Relaxed structures from a DFT study of interstitial H in amorphous In-Ga-Zn oxide (In:Ga:Zn = 3:2:1)

They can include metastable forms and reference structures, such as a clean host or a free molecule. Learned potentials proposed many of the starting structures, and made any amorphous part.

A periodic cell (Ga24HIn36O102Zn12, net moment 1 μB), relaxed in r2SCAN:
175
Lattice="12.9798 0 0 0 12.9798 0 0 0 12.9798" pbc="T T T"
O 2.35 3.316 0.025
O 1.843 6.712 0.114
O 3.628 11.217 0.125
O 4.491 4.993 0.292
In 8.069 3.314 0.538
In 8.216 7.587 0.533
Ga 10.025 1.095 0.554
O 0.456 9.23 0.551
In 10.924 5.057 0.681
O 8.183 1.13 0.79
In 4.547 2.947 0.756
O 4.255 8.568 0.843
Zn 4.048 0.003 1.078
Ga 0.932 3.765 1.126
O 8.905 5.454 1.09
O 10.184 2.863 1.225
O 12.023 6.827 1.192
O 11.161 12.809 1.198
In 9.884 10.858 1.326
In 0.246 0.425 1.527
Ga 5.713 5.789 1.516
Zn 2.846 7.474 1.595
Ga 4.619 10.165 1.645
O 0.802 11.426 1.848
O 9.377 8.711 1.855
O 0.103 2.392 2.046
O 6.719 4.142 2.035
O 2.424 0.471 2.104
O 5.408 1.494 2.139
O 5.349 11.859 2.053
In 7.076 0.16 2.323
O 1.521 4.913 2.494
O 4.256 6.333 2.615
O 6.938 6.817 2.62
In 0.043 9.487 2.631
O 8.408 11.567 2.629
O 3.934 3.479 2.743
O 11.447 4.807 2.88
O 3.184 10.403 2.936
O 11.168 10.473 2.901
In 0.014 6.288 3.035
O 1.524 7.883 2.976
In 11.319 2.768 3.131
O 5.795 9.56 3.145
In 8.208 5.213 3.237
Ga 3.178 5.01 3.357
Ga 1.807 11.868 3.446
In 3.37 1.649 3.536
Ga 10.067 8.186 3.525
Zn 6.134 2.85 3.552
O 10.428 0.925 3.798
O 0.205 0.103 3.879
O 11.9 8.004 3.858
In 5.593 7.648 3.954
In 7.597 10.245 4.041
O 7.485 1.346 4.146
In 4.647 11.358 4.17
In 11.356 12.017 4.214
O 9.49 6.517 4.266
O 9.342 3.631 4.372
O 0.894 10.465 4.376
In 2.452 9.062 4.632
O 3.07 12.75 4.6
Ga 9.137 1.773 4.771
Zn 10.894 5.199 4.848
O 9.157 9.181 4.803
O 6.498 11.839 4.846
O 6.661 4.361 4.863
O 3.839 7.557 4.917
O 4.896 1.893 4.99
O 1.927 2.373 4.999
Ga 0.419 1.343 5.246
O 3.177 4.857 5.205
O 12.886 5.644 5.177
O 12.179 2.772 5.263
Zn 12.635 7.582 5.716
O 6.558 8.461 5.659
O 3.915 10.257 5.772
H 11.679 0.792 5.86
In 6.388 0.572 6.015
In 1.193 4.162 6.016
Zn 8.424 7.821 6.092
In 5.009 3.706 6.16
O 1.448 8.038 6.231
O 11.145 11.423 6.183
Zn 3.073 1.082 6.314
In 8.262 4.146 6.375
O 9.462 1.86 6.599
In 3.358 6.595 6.633
O 10.421 4.741 6.777
O 11.069 7.763 6.843
O 1.074 0.576 6.872
O 6.707 2.422 6.95
O 7.901 6.141 6.921
O 4.524 0.006 7.23
Ga 5.762 8.718 7.299
Ga 4.255 11.158 7.317
O 7.835 12.559 7.305
O 3.623 2.712 7.387
In 11.254 2.861 7.428
In 12.562 12.2 7.541
O 5.025 5.301 7.617
O 2.029 5.38 7.647
Zn 1.506 9.299 7.632
In 10.641 9.739 7.602
O 8.562 9.284 7.666
O 0.362 3.113 7.782
Ga 10.817 6.239 7.848
O 4.022 8.21 7.802
Ga 9.495 0.284 7.932
O 5.908 10.483 7.874
O 12.758 10.199 8.148
O 11.335 0.819 8.246
Ga 6.676 5.896 8.333
O 2.72 10.716 8.254
Ga 7.781 10.944 8.256
O 7.915 4.019 8.534
Ga 7.216 2.31 8.732
O 6.472 7.744 8.702
O 9.788 11.521 8.689
Ga 0.901 1.668 8.802
Zn 4.282 1.062 8.924
In 3.062 4.015 8.923
O 12.164 5.762 8.976
Zn 0.959 6.377 9.027
O 9.625 6.653 9.219
O 8.67 1.28 9.318
O 1.522 8.18 9.317
O 0.728 12.78 9.364
O 10.714 3.38 9.531
O 2.596 1.931 9.586
O 5.861 1.709 9.748
In 8.23 8.279 9.674
O 10.702 9.022 9.74
Ga 2.177 11.676 9.706
In 3.545 8.418 9.82
O 7.817 10.343 10.101
In 9.05 4.861 10.197
O 7.137 5.797 10.203
In 12.823 9.498 10.227
O 1.458 4.922 10.331
O 3.703 12.482 10.277
Ga 9.769 2.105 10.523
O 0.173 2.13 10.572
In 12.413 4.264 10.649
Zn 10.03 10.817 10.602
O 4.088 4.203 10.657
Ga 10.704 7.304 10.806
O 1.686 10.394 10.925
O 4.757 9.624 10.98
In 12.356 0.167 11.088
O 11.883 11.169 11.143
O 4.249 7.006 11.207
O 12.454 7.711 11.289
O 8.79 3.287 11.53
In 5.775 5.032 11.494
O 10.715 5.494 11.478
Ga 4.571 11.39 11.483
Zn 5.954 1.234 11.609
In 2.232 1.711 11.645
O 9.082 7.833 11.602
O 10.561 1.012 11.722
In 2.795 5.347 11.919
Ga 7.418 10.762 11.892
O 6.2 12.177 11.867
Ga 5.277 8.225 12.304
O 6.258 3.073 12.415
O 9.153 11.1 12.401
O 1.01 0.118 12.474
O 4.113 1.229 12.511
O 12.692 4.271 12.832
O 6.803 9.279 12.812
O 6.398 6.659 12.922
In 1.538 10.912 12.936
Ga 0.203 7.508 12.951

A periodic cell (Ga24HIn36O102Zn12, net moment 1 μB), relaxed in HSE06:
175
Lattice="12.9798 0 0 0 12.9798 0 0 0 12.9798" pbc="T T T"
O 2.339 3.323 0.014
O 1.845 6.728 0.091
O 3.619 11.226 0.138
O 4.494 4.987 0.294
Ga 10.029 1.107 0.542
In 8.071 3.318 0.527
In 8.227 7.583 0.497
O 0.457 9.239 0.569
In 10.924 5.054 0.684
O 8.189 1.142 0.786
In 4.554 2.951 0.761
O 4.26 8.586 0.856
Zn 4.042 0.009 1.094
Ga 0.922 3.761 1.123
O 8.912 5.457 1.087
O 10.177 2.866 1.224
O 12.038 6.805 1.183
O 11.163 12.821 1.181
In 9.878 10.866 1.325
In 0.243 0.42 1.53
Ga 5.713 5.785 1.531
Zn 2.842 7.472 1.593
Ga 4.605 10.175 1.671
O 9.383 8.701 1.824
O 0.81 11.435 1.846
O 0.096 2.38 2.034
O 6.734 4.137 2.036
O 2.424 0.48 2.123
O 5.414 1.499 2.134
O 5.347 11.861 2.075
In 7.072 0.172 2.297
O 1.518 4.917 2.48
O 4.242 6.324 2.613
In 0.034 9.495 2.637
O 8.377 11.567 2.591
O 3.918 3.467 2.735
O 6.911 6.79 2.666
O 11.469 4.785 2.873
O 11.171 10.507 2.889
In 0.015 6.287 3.027
O 1.509 7.888 2.975
O 3.185 10.412 2.956
In 11.32 2.752 3.118
In 8.205 5.206 3.233
O 5.787 9.557 3.164
Ga 3.171 5 3.353
Ga 1.809 11.873 3.448
In 3.369 1.653 3.549
Ga 10.046 8.159 3.499
Zn 6.149 2.836 3.562
O 10.427 0.918 3.791
O 11.883 8.003 3.835
O 0.21 0.102 3.89
In 5.577 7.653 3.971
In 7.584 10.268 4.004
O 7.489 1.316 4.144
O 9.504 6.491 4.232
In 4.636 11.355 4.195
In 11.374 12.024 4.223
O 9.336 3.623 4.37
O 0.895 10.463 4.358
In 2.436 9.059 4.641
O 3.072 12.757 4.6
O 9.1 9.154 4.748
Ga 9.138 1.768 4.763
Zn 10.904 5.181 4.836
O 6.676 4.329 4.88
O 3.819 7.557 4.916
O 6.483 11.814 4.875
O 4.895 1.891 4.995
O 1.93 2.387 5.008
Ga 0.436 1.346 5.248
O 3.179 4.856 5.201
O 12.902 5.636 5.166
O 12.157 2.732 5.255
Zn 12.634 7.582 5.698
O 6.518 8.409 5.694
H 11.622 0.885 5.822
O 3.881 10.266 5.783
In 6.387 0.563 6.014
In 1.216 4.178 6.021
Zn 8.396 7.833 6.091
In 5.028 3.691 6.177
O 1.436 8.059 6.239
O 11.179 11.41 6.175
Zn 3.078 1.084 6.324
In 8.278 4.146 6.37
O 9.463 1.857 6.589
In 3.397 6.585 6.636
O 10.446 4.737 6.775
O 1.061 0.571 6.868
O 7.935 6.132 6.924
O 11.086 7.77 6.854
O 6.701 2.397 6.955
O 4.519 12.975 7.239
Ga 5.774 8.702 7.341
Ga 4.254 11.147 7.328
O 7.834 12.566 7.304
O 3.633 2.722 7.404
In 11.258 2.859 7.425
In 12.554 12.21 7.546
O 5.066 5.316 7.575
O 8.579 9.303 7.646
In 10.657 9.746 7.603
O 2.058 5.386 7.651
Zn 1.497 9.296 7.66
O 0.369 3.107 7.761
Ga 10.825 6.238 7.846
O 4.046 8.175 7.838
Ga 9.495 0.292 7.925
O 5.91 10.475 7.877
O 11.335 0.827 8.225
O 12.755 10.217 8.171
Ga 7.787 10.952 8.241
Ga 6.702 5.896 8.327
O 2.734 10.701 8.285
O 7.95 3.996 8.509
Ga 7.227 2.303 8.725
O 6.531 7.738 8.722
O 9.794 11.529 8.662
Ga 0.896 1.674 8.808
Zn 4.289 1.058 8.934
In 3.041 4.003 8.936
O 12.163 5.783 8.993
Zn 0.967 6.375 9.031
O 9.629 6.639 9.217
O 8.681 1.281 9.316
O 1.527 8.182 9.346
O 0.729 12.791 9.361
O 10.728 3.381 9.531
O 2.591 1.935 9.599
O 5.874 1.708 9.748
In 8.288 8.31 9.651
O 10.683 9.022 9.729
Ga 2.167 11.677 9.714
In 3.541 8.405 9.837
O 7.834 10.358 10.086
In 9.051 4.853 10.187
O 7.124 5.724 10.189
In 12.801 9.519 10.237
O 1.452 4.917 10.339
O 3.687 12.483 10.295
Ga 9.777 2.111 10.517
O 0.171 2.132 10.567
O 4.082 4.246 10.641
Zn 10.018 10.841 10.589
In 12.411 4.267 10.655
Ga 10.71 7.286 10.798
O 1.644 10.424 10.943
O 4.722 9.627 10.994
In 12.366 0.176 11.095
O 11.864 11.196 11.116
O 4.256 7.015 11.225
O 12.432 7.752 11.306
O 8.798 3.29 11.525
In 5.766 5.038 11.505
O 10.717 5.487 11.475
Ga 4.559 11.39 11.494
Zn 5.944 1.242 11.608
O 9.083 7.814 11.578
O 10.572 1.024 11.714
In 2.229 1.714 11.653
In 2.793 5.345 11.924
Ga 7.417 10.758 11.88
O 6.193 12.164 11.867
Ga 5.273 8.231 12.317
O 6.258 3.085 12.421
O 9.146 11.087 12.407
O 1.007 0.134 12.48
O 4.106 1.245 12.524
O 12.676 4.256 12.832
O 6.815 9.26 12.775
O 6.4 6.657 12.945
In 1.541 10.912 12.95
Ga 0.203 7.523 12.955

A periodic cell (Ga24HIn36O102Zn12, charge -1), relaxed in r2SCAN:
175
Lattice="12.9798 0 0 0 12.9798 0 0 0 12.9798" pbc="T T T"
O 2.357 3.337 0
O 1.838 6.719 0.114
O 3.636 11.224 0.127
O 4.491 5.003 0.284
Ga 10.045 1.129 0.542
In 8.07 3.325 0.527
In 8.219 7.607 0.542
O 0.436 9.236 0.551
In 4.538 2.954 0.748
In 10.923 5.05 0.677
O 8.202 1.15 0.775
O 4.245 8.575 0.848
Zn 4.067 0.018 1.079
Ga 0.942 3.796 1.099
O 8.902 5.465 1.086
O 11.183 12.825 1.141
O 10.196 2.887 1.222
O 12.007 6.83 1.191
In 9.931 10.912 1.336
In 0.259 0.427 1.531
Ga 5.714 5.798 1.511
Zn 2.834 7.483 1.6
Ga 4.614 10.174 1.647
O 0.832 11.423 1.834
O 9.39 8.737 1.86
O 0.118 2.412 1.993
O 6.716 4.151 2.026
O 2.454 0.485 2.092
O 5.438 1.514 2.108
O 5.354 11.864 2.062
In 7.083 0.179 2.296
O 1.513 4.937 2.482
O 4.253 6.33 2.61
O 6.934 6.823 2.624
In 0.024 9.524 2.634
O 8.386 11.574 2.575
O 3.9 3.467 2.728
O 11.452 4.808 2.871
O 3.189 10.406 2.945
O 11.183 10.561 2.94
In 0 6.31 3.034
O 1.507 7.91 2.971
In 11.382 2.771 3.147
O 5.791 9.555 3.145
In 8.205 5.21 3.234
Ga 3.169 5.01 3.35
Ga 1.819 11.892 3.436
Zn 6.137 2.84 3.543
Ga 10.05 8.17 3.527
In 3.323 1.662 3.568
O 0.27 0.147 3.802
O 10.467 0.942 3.764
O 11.885 8.038 3.849
In 5.578 7.645 3.962
In 7.608 10.257 3.985
O 7.506 1.335 4.14
O 9.507 6.494 4.248
In 4.656 11.356 4.181
In 11.451 12.055 4.327
O 9.329 3.631 4.394
O 0.889 10.503 4.383
In 2.437 9.08 4.635
O 3.089 12.744 4.603
Ga 9.17 1.759 4.753
O 6.651 4.368 4.846
O 9.105 9.149 4.788
Zn 10.905 5.176 4.854
O 3.803 7.548 4.898
O 6.513 11.821 4.853
O 4.91 1.9 4.965
O 1.898 2.313 5.05
O 3.152 4.832 5.192
O 12.877 5.691 5.162
Ga 0.342 1.294 5.326
O 12.238 2.866 5.261
Zn 12.616 7.61 5.711
O 6.516 8.42 5.681
O 3.912 10.252 5.781
H 11.98 0.434 5.874
In 6.403 0.566 6.003
In 1.121 4.134 5.98
In 5.007 3.704 6.147
Zn 8.391 7.838 6.117
O 1.429 8.063 6.231
O 11.12 11.265 6.225
Zn 3.057 1.072 6.345
In 8.261 4.148 6.358
O 9.497 1.802 6.586
In 3.332 6.582 6.618
O 10.418 4.72 6.784
O 11.059 7.747 6.849
O 6.733 2.422 6.926
O 7.908 6.139 6.92
O 1.169 0.595 7.005
O 4.547 0.001 7.222
Ga 5.731 8.7 7.314
Ga 4.263 11.159 7.324
O 7.823 12.548 7.32
O 3.678 2.694 7.413
In 11.261 2.815 7.406
In 12.528 12.221 7.518
O 5.025 5.307 7.585
O 2.001 5.361 7.616
Zn 1.488 9.313 7.641
In 10.638 9.713 7.629
O 8.549 9.264 7.689
O 0.348 3.113 7.809
Ga 10.806 6.221 7.846
O 3.997 8.182 7.809
O 5.903 10.464 7.886
Ga 9.487 0.269 7.953
O 12.775 10.225 8.188
O 11.314 0.801 8.342
Ga 6.673 5.885 8.324
O 2.753 10.683 8.287
Ga 7.777 10.931 8.274
O 7.893 4.031 8.524
Ga 7.206 2.316 8.718
O 6.454 7.726 8.708
O 9.749 11.51 8.727
Ga 0.919 1.631 8.782
Zn 4.28 1.077 8.908
In 3.035 4.008 8.909
O 12.152 5.779 8.99
Zn 0.954 6.373 9.001
O 9.616 6.653 9.218
O 8.651 1.291 9.312
O 1.507 8.171 9.316
O 0.714 12.753 9.408
O 10.704 3.39 9.514
O 2.6 1.933 9.591
O 5.858 1.715 9.742
In 8.205 8.262 9.689
Ga 2.172 11.67 9.709
In 3.521 8.451 9.824
O 10.704 9.019 9.751
O 7.786 10.32 10.118
In 9.048 4.857 10.191
O 7.14 5.801 10.204
In 12.825 9.5 10.241
O 1.46 4.929 10.314
O 3.704 12.482 10.272
Ga 9.773 2.107 10.5
O 0.182 2.13 10.572
O 4.093 4.242 10.624
In 12.416 4.254 10.626
Zn 10.039 10.811 10.623
Ga 10.703 7.296 10.801
O 1.715 10.366 10.928
O 4.763 9.634 10.982
In 12.346 0.162 11.084
O 4.234 7.031 11.21
O 11.89 11.154 11.189
O 12.449 7.709 11.295
O 8.787 3.282 11.519
In 5.775 5.043 11.491
O 10.706 5.488 11.474
Ga 4.575 11.401 11.483
Zn 5.949 1.246 11.601
In 2.216 1.711 11.642
O 9.08 7.83 11.606
O 10.558 1.023 11.706
In 2.797 5.369 11.898
Ga 7.421 10.765 11.907
O 6.206 12.187 11.874
Ga 5.269 8.237 12.308
O 6.254 3.085 12.406
O 9.159 11.09 12.411
O 1.013 0.113 12.471
O 4.111 1.238 12.501
O 12.703 4.305 12.807
O 6.794 9.29 12.832
O 6.398 6.674 12.921
In 1.54 10.909 12.927
Ga 0.193 7.511 12.957

A periodic cell (Ga24HIn36O102Zn12, charge -1), relaxed in HSE06:
175
Lattice="12.9798 0 0 0 12.9798 0 0 0 12.9798" pbc="T T T"
O 1.84 6.732 0.091
O 3.63 11.23 0.138
O 4.494 4.994 0.284
Ga 10.051 1.143 0.536
In 8.069 3.327 0.517
In 8.23 7.602 0.504
O 0.444 9.245 0.569
In 10.921 5.049 0.678
O 8.21 1.161 0.778
In 4.543 2.955 0.753
O 4.252 8.588 0.86
Zn 4.065 0.023 1.095
Ga 0.932 3.791 1.094
O 8.907 5.471 1.084
O 11.182 12.839 1.137
O 10.19 2.894 1.224
O 12.024 6.811 1.181
In 9.924 10.921 1.335
In 0.257 0.421 1.542
Ga 5.713 5.793 1.523
Zn 2.832 7.478 1.597
Ga 4.603 10.182 1.668
O 9.391 8.727 1.83
O 0.841 11.431 1.834
O 0.114 2.401 1.984
O 6.732 4.146 2.027
O 2.456 0.491 2.113
O 5.448 1.518 2.101
O 5.357 11.864 2.079
In 7.082 0.191 2.279
O 1.508 4.939 2.468
O 4.238 6.318 2.607
In 0.021 9.531 2.641
O 8.37 11.58 2.552
O 3.881 3.451 2.719
O 6.906 6.798 2.665
O 11.468 4.794 2.862
O 11.189 10.589 2.925
In 0.001 6.311 3.025
O 1.497 7.913 2.971
O 3.193 10.411 2.962
In 11.392 2.767 3.14
In 8.201 5.209 3.228
O 5.787 9.552 3.162
Ga 3.16 4.997 3.345
Ga 1.822 11.894 3.442
Ga 10.031 8.152 3.501
In 3.317 1.665 3.585
Zn 6.149 2.829 3.552
O 0.271 0.144 3.813
O 10.477 0.953 3.773
O 11.87 8.039 3.824
In 5.565 7.649 3.977
In 7.595 10.28 3.956
O 7.515 1.312 4.139
O 9.516 6.477 4.217
In 4.647 11.352 4.2
In 11.458 12.064 4.327
O 9.32 3.633 4.403
O 0.895 10.495 4.367
In 2.428 9.073 4.643
O 3.093 12.744 4.604
O 9.056 9.13 4.737
Ga 9.172 1.763 4.751
Zn 10.913 5.164 4.844
O 6.659 4.344 4.861
O 3.789 7.543 4.9
O 6.498 11.805 4.871
O 4.909 1.901 4.968
O 1.9 2.311 5.064
O 12.889 5.692 5.147
O 3.142 4.825 5.186
Ga 0.341 1.297 5.334
O 12.247 2.871 5.254
Zn 12.616 7.613 5.692
O 6.48 8.376 5.713
O 3.891 10.257 5.789
H 11.966 0.442 5.879
In 6.401 0.56 6.001
In 1.125 4.139 5.975
Zn 8.365 7.853 6.113
In 5.023 3.688 6.162
O 1.421 8.082 6.237
O 11.156 11.254 6.213
Zn 3.053 1.071 6.357
In 8.271 4.16 6.352
O 9.51 1.798 6.579
In 3.362 6.567 6.618
O 10.438 4.723 6.785
O 6.732 2.402 6.926
O 7.933 6.138 6.922
O 11.076 7.755 6.86
O 1.158 0.593 7.013
O 4.542 12.972 7.226
Ga 4.261 11.15 7.331
O 7.822 12.559 7.318
O 3.69 2.7 7.434
In 11.263 2.818 7.401
Ga 5.738 8.687 7.351
O 5.062 5.322 7.542
In 12.524 12.226 7.524
O 2.021 5.36 7.617
In 10.652 9.72 7.623
Zn 1.484 9.307 7.668
O 8.565 9.286 7.668
O 0.35 3.11 7.796
Ga 10.813 6.224 7.846
O 4.016 8.147 7.84
Ga 9.492 0.28 7.945
O 5.904 10.458 7.887
O 12.772 10.238 8.206
O 11.321 0.811 8.32
Ga 6.692 5.889 8.318
O 2.757 10.681 8.303
Ga 7.783 10.942 8.257
O 7.932 4.008 8.497
Ga 7.221 2.31 8.71
O 6.505 7.726 8.728
O 9.758 11.519 8.698
Ga 0.906 1.631 8.787
Zn 4.286 1.083 8.913
In 3.005 3.993 8.921
O 12.148 5.803 9.011
Zn 0.96 6.37 9.004
O 9.616 6.642 9.215
O 8.666 1.292 9.311
O 1.514 8.173 9.343
O 0.71 12.759 9.413
O 10.716 3.391 9.516
O 2.59 1.933 9.602
O 5.874 1.713 9.737
In 8.26 8.295 9.663
O 10.685 9.02 9.737
Ga 2.165 11.671 9.715
In 3.52 8.427 9.838
O 7.808 10.339 10.104
In 9.047 4.851 10.181
O 7.122 5.728 10.186
In 12.804 9.522 10.249
O 1.45 4.924 10.323
O 3.691 12.48 10.286
Ga 9.781 2.113 10.499
O 0.179 2.129 10.572
O 4.082 4.278 10.606
In 12.411 4.256 10.633
Zn 10.025 10.83 10.609
Ga 10.709 7.281 10.791
O 1.673 10.396 10.945
O 4.728 9.631 10.994
In 12.356 0.169 11.097
O 4.24 7.032 11.227
O 11.868 11.177 11.166
O 12.427 7.752 11.312
O 8.795 3.287 11.517
In 5.763 5.042 11.497
O 10.706 5.484 11.471
Ga 4.563 11.397 11.49
Zn 5.934 1.25 11.596
In 2.209 1.712 11.649
O 9.079 7.813 11.58
O 10.57 1.035 11.704
In 2.793 5.364 11.902
Ga 7.42 10.761 11.896
O 6.196 12.172 11.872
Ga 5.266 8.238 12.319
O 6.253 3.093 12.41
O 9.151 11.082 12.418
O 1.008 0.128 12.483
O 4.101 1.251 12.512
O 12.685 4.287 12.807
O 6.806 9.27 12.794
O 6.399 6.668 12.94
In 1.545 10.913 12.941
O 2.345 3.343 12.967
Ga 0.195 7.527 12.959

A periodic cell (Ga24HIn36O102Zn12, charge +1), relaxed in r2SCAN:
175
Lattice="12.9798 0 0 0 12.9798 0 0 0 12.9798" pbc="T T T"
O 2.348 3.276 0.01
O 1.854 6.696 0.102
O 3.616 11.199 0.138
O 4.479 4.974 0.289
In 8.073 3.302 0.539
In 8.215 7.545 0.507
Ga 10.023 1.081 0.551
O 0.485 9.207 0.569
In 4.537 2.929 0.739
In 10.932 5.048 0.671
O 8.176 1.103 0.784
O 4.252 8.557 0.829
Ga 0.924 3.734 1.099
O 8.923 5.459 1.102
Zn 4.035 12.976 1.077
O 10.172 2.857 1.212
O 12.032 6.813 1.216
O 11.129 12.785 1.237
In 9.846 10.83 1.328
In 0.231 0.429 1.495
Ga 5.713 5.754 1.51
Zn 2.846 7.465 1.579
Ga 4.597 10.156 1.639
O 0.763 11.428 1.846
O 9.334 8.683 1.868
O 0.058 2.387 2.026
O 6.731 4.133 2.033
O 5.348 11.85 2.05
O 2.4 0.46 2.094
O 5.389 1.475 2.128
In 7.074 0.151 2.332
O 1.533 4.89 2.447
O 4.265 6.336 2.61
O 6.955 6.792 2.603
In 0.062 9.467 2.64
O 3.978 3.485 2.748
O 8.405 11.537 2.694
O 11.412 4.831 2.912
O 3.166 10.413 2.921
O 11.151 10.414 2.887
O 1.549 7.853 2.993
In 11.287 2.777 3.137
In 0.045 6.244 3.057
O 5.771 9.54 3.112
In 8.217 5.209 3.244
Ga 3.174 5.007 3.325
Ga 10.132 8.124 3.438
Ga 1.755 11.873 3.447
In 3.339 1.661 3.508
Zn 6.091 2.852 3.537
O 10.341 0.93 3.757
O 0.139 0.095 3.873
In 5.612 7.626 3.91
O 11.922 7.971 3.867
O 7.432 1.35 4.148
In 7.491 10.241 4.071
In 4.594 11.424 4.14
In 11.276 12.066 4.093
O 9.32 3.661 4.319
O 9.431 6.609 4.338
O 0.903 10.447 4.376
In 2.483 9.065 4.616
O 3.005 12.772 4.601
Ga 9.09 1.806 4.741
O 1.846 2.447 4.831
O 9.287 9.301 4.768
O 6.628 4.306 4.881
Zn 10.898 5.195 4.869
O 6.443 11.854 4.858
O 4.829 1.858 5.012
O 3.935 7.627 4.973
H 9.925 9.953 5.125
Ga 0.397 1.395 5.16
O 3.193 4.934 5.168
O 12.925 5.587 5.198
O 12.028 2.636 5.251
O 6.71 8.531 5.557
Zn 12.667 7.514 5.737
O 3.934 10.286 5.746
In 6.366 0.584 6.027
O 11.082 11.325 6.049
In 4.941 3.708 6.134
In 1.325 4.129 6.089
Zn 8.487 7.707 6.13
O 1.472 8.037 6.214
Zn 3.053 1.088 6.295
In 8.225 4.064 6.401
O 9.299 1.996 6.575
In 3.331 6.625 6.625
O 0.996 0.589 6.766
O 10.407 4.747 6.768
O 11.06 7.736 6.822
O 7.824 6.06 6.89
O 6.551 2.4 7.031
O 3.259 2.899 7.15
Ga 5.799 8.726 7.199
O 4.479 0.02 7.268
In 11.229 2.828 7.338
Ga 4.26 11.154 7.304
O 7.846 12.52 7.268
In 12.536 12.161 7.409
O 8.601 9.231 7.625
Zn 1.513 9.291 7.623
O 4.968 5.232 7.681
O 2.03 5.443 7.687
In 10.677 9.681 7.702
O 0.319 3.11 7.765
O 4.059 8.238 7.751
O 5.934 10.477 7.82
Ga 9.457 0.247 7.93
Ga 10.835 6.21 7.851
O 11.264 0.763 8.004
O 12.762 10.2 8.127
O 2.726 10.708 8.242
Ga 7.808 10.893 8.238
Ga 6.637 5.846 8.332
O 7.858 3.995 8.572
O 6.473 7.721 8.602
Ga 0.932 1.671 8.742
O 9.772 11.479 8.697
Ga 7.18 2.281 8.771
In 3.111 4.034 8.903
Zn 4.312 0.882 9.046
O 12.154 5.804 9.03
Zn 0.966 6.384 9.077
O 9.612 6.635 9.194
O 8.662 1.253 9.316
O 1.55 8.192 9.318
O 0.698 12.78 9.272
O 2.649 1.903 9.509
O 10.716 3.338 9.5
In 8.172 8.195 9.694
Ga 2.126 11.66 9.675
O 5.855 1.647 9.803
In 3.596 8.385 9.774
O 10.747 8.99 9.763
O 7.814 10.272 10.078
In 9.042 4.843 10.185
O 7.136 5.84 10.202
In 12.843 9.478 10.248
O 1.465 4.887 10.326
O 3.645 12.441 10.318
O 0.21 2.104 10.528
Ga 9.764 2.091 10.52
In 12.413 4.229 10.622
Zn 10.032 10.783 10.621
O 4.095 4.156 10.665
Ga 10.726 7.263 10.786
O 1.662 10.411 10.929
O 4.757 9.598 10.975
In 12.376 0.155 11.055
O 11.881 11.165 11.131
O 4.27 6.972 11.178
O 12.467 7.688 11.305
O 8.775 3.269 11.518
In 5.776 5.02 11.487
O 10.706 5.46 11.465
Ga 4.551 11.351 11.499
In 2.256 1.697 11.592
O 9.101 7.802 11.59
O 10.582 1.007 11.719
Zn 5.989 1.198 11.666
In 2.79 5.317 11.914
Ga 7.405 10.714 11.865
O 6.191 12.13 11.854
Ga 5.271 8.192 12.299
O 6.263 3.062 12.421
O 9.133 11.066 12.401
O 1.012 0.115 12.454
O 4.117 1.205 12.499
O 12.69 4.259 12.81
O 6.813 9.225 12.783
O 6.393 6.622 12.918
In 1.525 10.909 12.944
Ga 0.212 7.486 12.965
